Relaxed structures: P-3m1 Sc2C(0001) on P63/mmc Zn(0001)

4 cells of Sc2C(0001) on 7 of Zn(0001), with [1-210] along [5-4-10]; the film is strained by +4.6% and +4.6% in the plane and −1.4% along its normal. The learned potential PET-MAD placed the film on the substrate, for up to three pairs of terminations. DFT then relaxed up to 6 Å on each side of the interface, with the rest of the substrate held and the rest of the film rigid, and the same atoms of each slab alone.

The interface (12 C, 24 Sc and 35 Zn atoms), relaxed in r2SCAN+rVV10:
71
Lattice="-1.3139 6.8271 0 -5.2555 -4.5514 0 0 0 38.4" pbc="T T F"
Zn -5.263 -1.517 6.747
Zn -2.636 -1.517 6.747
Zn -3.95 0.759 6.747
Zn -1.322 0.759 6.747
Zn -5.263 3.034 6.747
Zn -2.636 3.034 6.747
Zn -1.322 5.31 6.747
Zn -5.261 -3.035 9.124
Zn -3.947 -0.759 9.124
Zn -1.319 -0.759 9.124
Zn -5.261 1.516 9.124
Zn -2.633 1.516 9.124
Zn -3.947 3.792 9.124
Zn -1.319 3.792 9.124
Zn -5.255 -1.517 11.421
Zn -2.628 -1.517 11.421
Zn -3.942 0.759 11.421
Zn -1.314 0.759 11.421
Zn -5.255 3.034 11.421
Zn -2.628 3.034 11.421
Zn -1.314 5.31 11.421
Zn -3.973 -0.744 13.62
Zn -1.28 -0.735 13.63
Zn -3.928 3.757 13.61
Zn -5.253 -3.044 13.74
Zn -5.252 1.51 13.737
Zn -1.304 3.799 13.733
Zn -2.63 1.514 13.763
Zn -2.637 -1.513 15.643
Zn -5.221 -1.658 16.041
Zn -5.091 3.014 16
Zn -2.531 3.15 16.029
Zn -4.034 0.638 16.099
Zn -1.45 0.785 16.093
Zn -1.377 5.463 16.099
Sc -2.486 -1.479 18.434
Sc -5.121 -3.781 18.518
Sc -5.777 -0.344 18.522
Sc -3.16 1.921 18.527
C -4.464 -1.869 19.658
C -1.835 0.407 19.668
C -5.122 1.547 19.713
C -2.5 3.815 19.665
Sc -3.804 0.017 20.853
Sc -1.177 2.302 20.857
Sc -4.459 3.453 20.851
Sc -1.849 5.716 20.853
Sc -5.114 -3.76 24.063
Sc -2.487 -1.484 24.063
Sc -5.771 -0.347 24.063
Sc -3.144 1.929 24.063
C -4.455 -1.863 25.263
C -1.828 0.413 25.263
C -5.112 1.551 25.263
C -2.485 3.826 25.263
Sc -3.799 0.032 26.459
Sc -1.171 2.308 26.459
Sc -4.456 3.446 26.459
Sc -1.828 5.722 26.459
Sc -5.105 -3.757 29.471
Sc -2.477 -1.481 29.471
Sc -5.762 -0.343 29.471
Sc -3.134 1.933 29.471
C -4.447 -1.863 30.714
C -1.819 0.412 30.714
C -5.104 1.55 30.714
C -2.476 3.826 30.714
Sc -3.788 0.033 31.804
Sc -1.161 2.308 31.804
Sc -4.445 3.446 31.804
Sc -1.818 5.722 31.804

The strained slab of P-3m1 Sc2C(0001) alone (12 C and 24 Sc atoms), relaxed in r2SCAN+rVV10:
36
Lattice="-1.3139 6.8271 0 -5.2555 -4.5514 0 0 0 26.88" pbc="T T F"
Sc -5.122 -3.776 6.85
Sc -2.494 -1.5 6.85
Sc -5.779 -0.362 6.85
Sc -3.151 1.913 6.85
C -4.465 -1.881 7.841
C -1.838 0.395 7.841
C -5.122 1.532 7.841
C -2.495 3.808 7.841
Sc -3.808 0.016 9.172
Sc -1.181 2.292 9.172
Sc -4.465 3.43 9.172
Sc -1.837 5.706 9.172
Sc -5.125 -3.771 12.258
Sc -2.497 -1.495 12.258
Sc -5.782 -0.357 12.258
Sc -3.154 1.919 12.258
C -4.466 -1.873 13.458
C -1.838 0.402 13.458
C -5.123 1.54 13.458
C -2.495 3.816 13.458
Sc -3.81 0.022 14.653
Sc -1.182 2.298 14.653
Sc -4.466 3.436 14.653
Sc -1.839 5.711 14.653
Sc -5.115 -3.767 17.666
Sc -2.487 -1.491 17.666
Sc -5.772 -0.354 17.666
Sc -3.144 1.922 17.666
C -4.458 -1.874 18.909
C -1.83 0.402 18.909
C -5.114 1.54 18.909
C -2.487 3.816 18.909
Sc -3.799 0.022 19.999
Sc -1.171 2.298 19.999
Sc -4.456 3.436 19.999
Sc -1.828 5.712 19.999
